Relaxed structures from a DFT study of an O vacancy near the interface of amorphous ZrO2 on amorphous Al2O3

They can include metastable forms and reference structures, such as a clean host or a free molecule. Learned potentials proposed many of the starting structures, and made any amorphous part.

A periodic cell (Al104O315Zr80), relaxed in HSE06:
499
Lattice="11 11 0 -11 11 0 0 0 23.5601" pbc="T T T"
Al 3.276 7.128 0.085
Al 3.274 18.132 0.09
O 0.698 4.505 0.16
Zr 0.012 6.55 0.174
O 0.698 15.505 0.157
Zr 0.015 17.55 0.171
Zr 1.095 9.462 0.396
Zr -6.386 13.232 0.431
Zr 4.614 13.232 0.43
Zr 1.095 20.462 0.399
O -1.401 3.075 0.525
O -3.884 7.26 0.488
O 7.118 7.254 0.492
O -1.401 14.076 0.528
O 3.725 5.404 0.555
O -8.719 11.146 0.59
O 2.283 11.147 0.586
O 3.725 16.407 0.558
Zr -2.889 12.786 0.812
Zr 8.113 12.787 0.811
Zr 4.467 9.972 1.045
O -0.913 8.275 1.063
Zr -2.963 8.907 1.06
Zr 8.042 8.899 1.055
Zr -6.532 9.976 1.052
O -0.91 19.272 1.064
O 1.65 7.554 1.264
O 1.652 18.554 1.264
O 4.364 7.749 1.431
O -6.635 7.753 1.435
O -2.436 10.94 1.418
O 8.56 10.937 1.417
O -3.595 4.99 1.601
O -3.594 15.984 1.603
O 0.852 1.949 1.686
O -4.7 9.799 1.745
O 6.299 9.79 1.736
O 0.851 12.946 1.685
Zr -5.679 5.76 1.906
Zr 5.317 5.756 1.91
O -6.664 12.053 1.995
O 4.338 12.052 1.995
O -6.02 14.647 2.011
O 4.98 14.649 2.009
O -0.787 5.848 2.114
O -0.78 16.849 2.113
Zr -0.002 3.815 2.182
Zr -0.008 14.811 2.176
O 0.738 9.81 2.386
O 0.741 20.804 2.389
O -4.053 12.613 2.583
O 6.951 12.616 2.588
O 3.301 9.848 2.684
O -7.696 9.85 2.694
Zr -8.935 11.579 2.77
Zr 2.067 11.579 2.768
O 1.574 4.32 3.141
Zr -0.366 8.054 3.072
O -2.516 8.942 3.115
O 8.483 8.934 3.112
O 1.581 15.311 3.124
Zr -0.359 19.037 3.073
Zr 2.966 7.907 3.239
Zr 2.975 18.911 3.249
Zr -2.733 5.336 3.402
O 3.914 6.112 3.38
O -4.356 6.695 3.379
O 6.64 6.686 3.386
Zr -3.588 10.78 3.416
Zr 7.407 10.772 3.396
Zr -2.735 16.333 3.404
O 3.921 17.115 3.382
O -1.533 3.589 3.566
Zr -5.829 13.368 3.602
Zr 5.169 13.373 3.601
O -1.528 14.592 3.57
O 1.244 7.085 3.905
O 1.258 18.069 3.899
O -7.714 12.571 4.119
O 3.287 12.574 4.118
O -1.962 11.703 4.225
O 9.023 11.686 4.232
O -4.053 14.927 4.226
O 6.938 14.928 4.217
O -1.617 6.95 4.39
O -1.615 17.943 4.391
O -4.917 9.591 4.471
O 6.092 9.597 4.474
O -10.029 11.72 4.472
O 0.978 11.717 4.476
Zr 2.664 15.976 4.631
Zr 2.677 4.973 4.651
O -6.583 14.895 4.704
O 4.408 14.899 4.708
Zr 7.463 7.95 4.878
Zr -3.539 7.952 4.875
O -0.102 8.955 4.966
Zr -2.66 13.493 5.025
Zr 8.337 13.486 5.016
O -0.089 19.943 4.964
O -7.52 8.391 5.128
O 3.482 8.4 5.108
O -4.53 12.462 5.147
O 6.452 12.479 5.159
Zr -0.605 10.819 5.536
Zr 10.396 10.809 5.535
O 1.839 3.389 5.69
O -3.484 5.986 5.71
O -2.497 9.616 5.684
O 8.52 9.584 5.696
O 1.828 14.391 5.681
O -3.485 16.989 5.725
Zr -8.676 12.388 5.97
Zr 2.328 12.395 5.97
Zr 5.839 15.741 5.992
Zr -5.175 15.756 6.003
Zr -0.104 7.143 6.072
Zr 4.778 9.447 6.149
Zr -0.101 18.15 6.09
O 1.596 5.927 6.166
Zr -6.215 9.453 6.152
O 1.605 16.927 6.167
O -0.992 1.92 6.27
O -0.788 5.169 6.302
O -6.86 11.415 6.31
O 4.139 11.415 6.309
O -0.982 12.926 6.28
O -0.784 16.175 6.316
O 4.152 5.867 6.472
O 4.163 16.892 6.467
O -3.265 3.479 6.684
O -4.495 8.329 6.654
O 6.496 8.328 6.653
O -3.253 14.475 6.701
O -9.719 10.851 6.776
O 1.291 10.86 6.788
Zr 0.749 4.126 7.239
O -6.109 14.253 7.195
O 4.896 14.258 7.202
Zr 0.755 15.131 7.237
O 1.088 8.096 7.449
Zr 5.748 12.41 7.44
Zr -2.487 5.245 7.527
Zr -5.252 12.416 7.457
Zr -2.497 16.245 7.534
O 1.118 19.09 7.453
Zr -3.183 9.709 7.582
Zr 7.813 9.704 7.584
O -1.071 10.462 7.591
O 9.927 10.461 7.591
O 7.782 11.807 7.643
Zr 2.84 6.904 7.704
O -1.594 7.291 7.657
O -3.216 11.813 7.663
Zr 2.891 17.901 7.677
O -1.585 18.297 7.667
O 1.556 2.298 7.92
O -5.172 10.36 7.927
O 5.823 10.361 7.932
O 1.577 13.316 7.931
O -4.55 5.283 7.975
O -7.216 8.733 7.962
O 3.766 8.742 7.953
O -4.568 16.283 7.986
Zr -1.432 1.6 8.25
Zr -1.431 12.608 8.258
O -0.987 3.718 8.414
O -0.966 14.726 8.43
Zr 0.758 9.877 8.458
O 1.577 16.453 8.546
Zr 0.75 20.874 8.461
O 1.547 5.444 8.553
O -6.983 12.008 8.909
O 4 11.991 8.916
Zr -5.917 15.226 9.026
Zr 5.13 15.221 9.033
O -4.828 13.439 9.228
O 6.175 13.404 9.226
O 4.121 17.056 9.445
O 0.003 0.716 9.528
O 4.073 6.076 9.463
O -2.596 9.256 9.482
O 8.39 9.263 9.484
Zr -6.669 10.048 9.539
Zr 4.324 10.024 9.528
O 0.006 11.718 9.531
O -2.364 5.582 9.559
O -2.378 16.582 9.56
O 3.218 3.634 9.745
O -8.788 10.421 9.8
O 2.203 10.412 9.83
Zr -8.73 12.79 9.778
Zr 2.281 12.78 9.787
O 3.247 14.638 9.763
Zr -1.507 7.434 9.905
Zr -1.516 18.442 9.915
O 0.126 8.666 10.05
O 0.079 19.703 10.045
O -2.034 2.17 10.12
O -2.027 13.18 10.126
O -5.207 8.517 10.175
O 5.807 8.516 10.154
O 2.319 18.4 10.301
Zr 2.122 5.349 10.515
Zr 2.183 16.331 10.482
O 0.813 3.716 10.627
Zr -1.375 4.045 10.61
Zr -1.368 15.067 10.617
O 5.811 10.939 10.731
O -5.145 10.964 10.69
O 0.857 14.747 10.654
O -0.316 6.071 11.083
Zr 4.571 7.242 11.078
Zr -6.505 7.287 11.089
Zr -5.385 12.899 11.102
Zr 5.62 12.888 11.109
O 5.627 15.044 11.063
O -5.409 15.069 11.07
O -0.359 17.074 11.101
Zr -3.691 9.619 11.184
Zr 7.306 9.626 11.189
O 3.628 9.01 11.376
O -7.318 9.126 11.446
Zr -0.79 0.858 11.465
Zr -0.795 11.874 11.468
O -7.288 12.612 11.46
O 3.711 12.632 11.471
O -2.519 7.851 11.586
Zr 1.549 8.969 11.574
O -2.529 18.865 11.596
Zr 1.578 19.948 11.566
O 1.306 1.446 11.74
O 1.304 12.454 11.748
O -2.754 11.336 11.924
O 8.242 11.336 11.92
O -2.729 4.467 12.133
O -2.728 15.461 12.134
O 3.215 6.011 12.16
O -4.805 6.569 12.193
O 6.217 6.554 12.206
O 3.277 16.919 12.204
O -0.807 2.733 12.263
Al -4.448 4.838 12.269
O -0.036 10.12 12.299
O -0.801 13.75 12.255
Al -4.441 15.816 12.275
O -0.027 21.115 12.291
Al 0.898 3.18 12.354
Al 0.901 14.191 12.372
Al -0.21 6.282 12.857
Al -8.257 12.224 12.916
Al 2.744 12.235 12.925
O -4.525 13.113 12.921
O 6.481 13.103 12.925
Al -0.202 17.285 12.868
O 1.133 7.476 13.014
O 1.157 18.464 13.01
Al -3.421 7.35 13.11
Al -3.413 18.353 13.121
O 0.72 4.797 13.194
O -4.003 9.103 13.151
O 6.979 9.101 13.155
O 0.702 15.795 13.225
O -8.877 10.477 13.402
O 2.124 10.49 13.412
O 2.216 2.893 13.547
Al -2.881 12.345 13.503
Al 8.122 12.34 13.504
O 2.214 13.896 13.563
O -1.87 6.315 13.679
O -1.871 17.32 13.687
Al 2.742 6.628 13.803
O -6.753 11.654 13.834
O 4.252 11.656 13.834
O 9.83 11.749 13.844
O -1.165 11.766 13.84
Al 2.772 17.589 13.81
O -4.362 4.638 14.032
O -4.357 15.641 14.038
Al -2.576 4.56 14.126
O -7.433 8.193 14.138
O 3.552 8.214 14.147
Al -10.672 10.677 14.06
Al 0.326 10.687 14.067
Al -2.573 15.565 14.136
O -2.349 2.826 14.442
Al -7.412 10.02 14.432
Al 3.586 10.035 14.448
Al -5.37 12.54 14.401
Al 5.637 12.537 14.403
O -2.349 13.83 14.441
O 4.396 5.891 14.626
O -3.964 11.466 14.694
O 7.038 11.463 14.703
O 4.403 16.881 14.666
Al 1.528 4.08 14.837
Al -4.135 9.693 14.823
Al 6.863 9.691 14.829
O -4.205 7.336 14.897
O 6.79 7.336 14.903
Al 1.521 15.081 14.854
O 0.849 1.192 15.088
Al -0.779 2.121 15.083
O 0.844 12.195 15.104
Al -0.784 13.125 15.092
O 1.961 5.828 15.245
Al -6.077 7.551 15.187
Al 4.915 7.555 15.179
Al -5.586 15.645 15.287
Al 5.425 15.633 15.299
O 1.964 16.823 15.255
O -5.806 9.501 15.42
O 5.192 9.504 15.429
O -0.19 9.645 15.398
O -0.187 20.64 15.396
O -0.175 3.84 15.471
O -5.775 13.85 15.532
O 5.233 13.836 15.547
O -0.179 14.835 15.492
O -2.774 9.186 15.832
O 8.229 9.183 15.83
O -2.574 5.21 15.966
O -7.951 10.775 15.955
O 3.058 10.795 15.967
O -2.573 16.214 15.97
Al -2.799 7.319 16.09
Al -2.798 18.317 16.092
O 2.377 3.179 16.172
Al -8.817 12.322 16.227
Al 2.179 12.332 16.24
O 2.377 14.183 16.184
O -1.027 7.086 16.387
O -1.026 18.086 16.393
Al -1.686 10.424 16.546
Al 9.32 10.423 16.54
O -1.398 12.222 16.491
O 9.615 12.223 16.491
Al -0.773 5.183 16.606
Al -0.774 16.186 16.618
Al 0.048 8.462 16.687
Al 0.052 19.461 16.688
O 4.337 7.367 16.841
O -6.657 7.383 16.851
Al 2.231 6.238 16.99
Al 2.233 17.237 16.997
O -5.161 15.89 17.052
O 5.848 15.885 17.06
Al -6.656 10.313 17.172
Al 4.342 10.318 17.186
O 1.616 7.913 17.343
Al -5.518 13.44 17.303
Al 5.489 13.433 17.32
O 1.618 18.912 17.345
O -5.739 11.768 17.378
O 5.273 11.761 17.426
Al -3.364 4.654 17.504
O 0.693 5.494 17.539
O -3.772 13.855 17.523
O 7.236 13.85 17.529
Al -3.373 15.66 17.503
O 0.696 16.494 17.548
O -3.645 7.161 17.677
Al -2.521 12.655 17.747
Al 8.491 12.654 17.746
O -3.648 18.157 17.676
O -0.652 9.709 17.816
O -2.988 10.972 17.82
O 8.016 10.973 17.814
O -0.649 20.709 17.813
O -8.551 12.533 17.937
O 2.454 12.537 17.948
Al 2.51 3.374 17.965
Al -5.381 7.642 18.006
Al 5.613 7.632 17.998
Al 2.515 14.38 17.976
O -1.44 4.363 18.106
O 3.168 5.173 18.062
O -1.44 15.368 18.114
O 3.174 16.179 18.072
O -5.45 9.371 18.196
O 5.543 9.359 18.195
O -8.025 10.064 18.398
O 2.968 10.064 18.401
Al 4.876 4.984 18.623
O -6.619 14.168 18.576
O 4.384 14.171 18.584
Al 4.884 15.988 18.629
Al 2.119 8.65 18.883
Al -4.092 10.217 18.919
Al 6.899 10.223 18.907
Al 2.125 19.652 18.882
O 1.139 3.54 19.141
O 1.142 14.542 19.149
Al 0.119 5.043 19.223
O -3.408 5.105 19.246
Al 0.118 16.042 19.23
O -3.413 16.108 19.245
O -1.904 2.051 19.322
O -1.911 13.054 19.32
O -5.7 6.59 19.358
O 5.289 6.585 19.352
Al -0.326 10.375 19.429
Al -8.344 11.498 19.448
Al -0.325 21.374 19.427
Al -3.004 6.935 19.46
Al 2.657 11.498 19.454
Al -3.005 17.941 19.457
O -1.273 6.818 19.668
O -3.338 8.823 19.712
O 7.659 8.83 19.703
O -1.274 17.824 19.67
Al -2.215 3.826 19.776
O 0.654 8.972 19.839
O -10.166 11.628 19.757
O 0.834 11.628 19.761
Al -2.219 14.829 19.775
O 0.659 19.973 19.837
O 1.111 6.224 20.172
O 3.02 7.916 20.18
O 1.11 17.224 20.178
O 3.023 18.915 20.18
O -4.33 11.411 20.28
O 6.672 11.41 20.279
Al 0.971 2.306 20.399
Al 0.973 13.306 20.404
O -5.693 15.433 20.447
O -8.276 12.997 20.464
O 2.726 12.996 20.473
O 5.31 15.436 20.451
Al -0.006 7.533 20.608
O -1.576 10.788 20.574
O 9.427 10.786 20.574
Al -7.054 14.214 20.583
Al 3.948 14.215 20.585
Al -0.005 18.537 20.607
O -0.773 4.214 20.746
Al -2.773 12.276 20.716
Al 8.229 12.273 20.715
O -0.776 15.215 20.748
O -7.284 10.625 20.765
O 3.718 10.625 20.765
Al 2.672 6.303 21.019
O -3.207 14.034 21.049
O 7.795 14.031 21.049
Al 2.673 17.304 21.02
Al -5.309 6.076 21.179
Al 5.691 6.074 21.173
O -3.755 6.941 21.176
O -3.761 17.947 21.168
O 2.954 4.519 21.357
Al -3.776 8.676 21.418
Al 7.223 8.682 21.409
Al -7.063 8.872 21.395
Al 3.937 8.872 21.393
Al -5.76 11.274 21.447
Al 5.242 11.274 21.446
O 2.957 15.521 21.359
O -5.97 13.221 21.602
O 5.034 13.222 21.603
O -5.362 9.355 21.693
O 5.638 9.356 21.694
Al -4.657 14.456 21.849
O -6.703 6.947 21.943
O 4.297 6.945 21.94
Al 6.346 14.456 21.851
O 0.427 2.404 22.112
O 0.425 13.404 22.113
O 0.034 8.038 22.312
Al -1.508 10.63 22.324
Al 9.494 10.628 22.324
O 0.036 19.041 22.312
O -2.567 12.015 22.49
O 8.433 12.012 22.49
Al -0.684 3.843 22.566
O -4.645 5.063 22.597
O -2.629 9.297 22.601
O 8.372 9.294 22.598
Al -0.685 14.843 22.566
O -4.642 16.064 22.59
O 1.927 6.341 22.672
O 1.928 17.342 22.673
O -1.61 5.485 22.96
O -1.611 16.485 22.961
Al 2.464 4.541 23.125
O -7.902 8.925 23.061
O 3.097 8.924 23.058
O 0.025 10.937 23.085
Al 2.466 15.543 23.127
O 0.024 21.938 23.089
O -5.945 11.341 23.226
O 5.055 11.341 23.225
Al 1.241 1.537 23.513
O 2.743 2.771 23.453
Al -3.282 5.698 23.526
Al 1.243 12.537 23.512
O -4.451 13.69 23.509
O 6.551 13.688 23.511
O 2.743 13.773 23.454
Al -3.282 16.692 23.529
